Relaxed surfaces of AlCSiN (P3m1)

Miller indices refer to the conventional cell with roughly a = 3.1 Å, c = 5.0 Å. A slab's termination, or an adsorbate's site, needn't be the most stable one. Unless it was free, the lattice is the bulk crystal's, which may come from another functional.

A (10-10) slab (6 Al, 6 C, 6 N and 6 Si atoms), relaxed in r2SCAN+rVV10 with the first 8 atoms held:
24
Lattice="3.0876 0 0 0 5.0166 0 0 0 28.1812" pbc="T T F"
C 1.544 1.987 12.308
Al 1.544 5.003 12.308
Si 0 2.547 13.199
N 0 4.354 13.199
C 0 1.987 14.982
Al 0 5.003 14.982
Si 1.544 2.547 15.873
N 1.544 4.354 15.873
C 1.544 1.927 7.02
Al 1.544 0.045 7.105
Si 0 2.494 7.779
N 0 4.312 7.832
C 0 1.989 9.645
Al 0 5.007 9.636
Si 1.544 2.543 10.506
N 1.544 4.354 10.531
C 1.544 1.978 17.673
Al 1.544 4.991 17.658
Si 0 2.568 18.515
N 0 4.352 18.559
C 0 1.943 20.358
Al 0 4.99 20.408
Si 1.544 2.676 20.959
N 1.544 4.324 21.145

A (11-20) slab (7 Al, 7 C, 7 N and 7 Si atoms), relaxed in r2SCAN+rVV10:
28
Lattice="5.0166 0 0 0 5.348 0 0 0 23.1829" pbc="T T F"
C 1.943 3.582 6.935
N 4.29 1.807 7.016
Al 0.067 3.441 7.075
Si 2.639 1.992 7.222
Si 2.539 4.448 8.445
C 1.961 0.87 8.5
Al 4.989 0.867 8.461
N 4.345 4.447 8.482
N 4.351 1.761 10.047
C 1.993 3.567 10.04
Al 5.002 3.551 10.046
Si 2.547 1.783 10.064
C 1.981 0.878 11.591
Al 4.997 0.877 11.591
Si 2.548 4.443 11.591
N 4.355 4.442 11.591
Si 2.547 1.783 13.119
N 4.351 1.761 13.136
C 1.993 3.567 13.142
Al 5.002 3.551 13.137
C 1.961 0.87 14.683
Al 4.989 0.867 14.722
Si 2.539 4.448 14.738
N 4.345 4.447 14.701
Si 2.639 1.992 15.961
Al 0.067 3.441 16.108
N 4.29 1.807 16.167
C 1.943 3.582 16.248

A (10-13) slab (16 Al, 16 C, 16 N and 16 Si atoms), relaxed in r2SCAN+rVV10 with the first 28 atoms held:
64
Lattice="6.1753 0 0 1.5438 9.4614 0 0 0 24.3148" pbc="T T F"
N 3.088 7.991 9.91
N 6.175 7.991 9.91
Al 1.544 9.091 9.987
Al 4.631 9.091 9.987
C 1.544 2.958 10.266
C 4.631 2.958 10.266
Si 3.088 2.499 11.213
Si 6.175 2.499 11.213
N 1.544 5.724 11.328
N 4.631 5.724 11.328
Al 3.088 6.824 11.405
Al 6.175 6.824 11.405
C 3.088 0.691 11.684
C 6.175 0.691 11.684
Si 1.544 0.232 12.631
Si 4.631 0.232 12.631
N 3.088 3.457 12.745
N 6.175 3.457 12.745
Al 1.544 4.557 12.823
Al 4.631 4.557 12.823
C 3.088 7.885 13.101
C 6.175 7.885 13.101
Si 1.544 7.426 14.049
Si 4.631 7.426 14.049
N 1.544 1.19 14.163
N 4.631 1.19 14.163
Al 3.088 2.29 14.241
Al 6.175 2.29 14.241
N 1.541 3.178 7.106
N 4.634 3.171 7.097
Si 1.909 9.175 7.142
Si 4.27 9.177 7.139
Al 3.091 4.034 7.313
Al 6.172 4.046 7.317
C 1.53 7.494 7.483
C 4.645 7.494 7.483
Si 3.088 7 8.32
Si 6.175 7.046 8.352
N 3.086 0.841 8.461
N 6.178 0.84 8.461
Al 4.632 1.942 8.465
Al 1.544 1.988 8.502
C 3.088 5.242 8.873
C 6.174 5.262 8.872
Si 1.54 4.774 9.79
Si 4.635 4.77 9.791
C 1.564 5.615 14.554
C 4.612 5.634 14.574
Si 6.181 5.252 15.514
N 1.548 8.351 15.542
Si 3.082 5.137 15.571
N 4.626 8.47 15.639
Al 1.484 0.02 15.694
Al 4.69 0.012 15.701
C 6.173 3.509 15.918
C 3.087 3.261 16.053
Si 1.435 2.756 16.728
Si 4.738 2.755 16.729
Al 1.558 7.005 16.796
Al 4.617 7.009 16.785
N 3.088 6.145 17.02
N 6.174 6.215 16.997
C 0.725 1.133 17.14
C 5.449 1.133 17.14

A (0001) slab (3 Al, 3 C, 3 N and 3 Si atoms), relaxed in r2SCAN+rVV10 with the first 4 atoms held:
12
Lattice="3.0876 0 0 -1.5438 2.674 0 0 0 26.969" pbc="T T F"
C 0 1.783 11.977
Si 1.544 0.891 12.537
N 1.544 0.891 14.344
Al 0 1.783 14.992
C 0 1.783 7.126
Si 1.544 0.891 7.501
N 1.544 0.891 9.347
Al 0 1.783 9.955
C 0 1.783 17.013
Si 1.544 0.891 17.552
N 1.544 0.891 19.381
Al 0 1.783 20.042
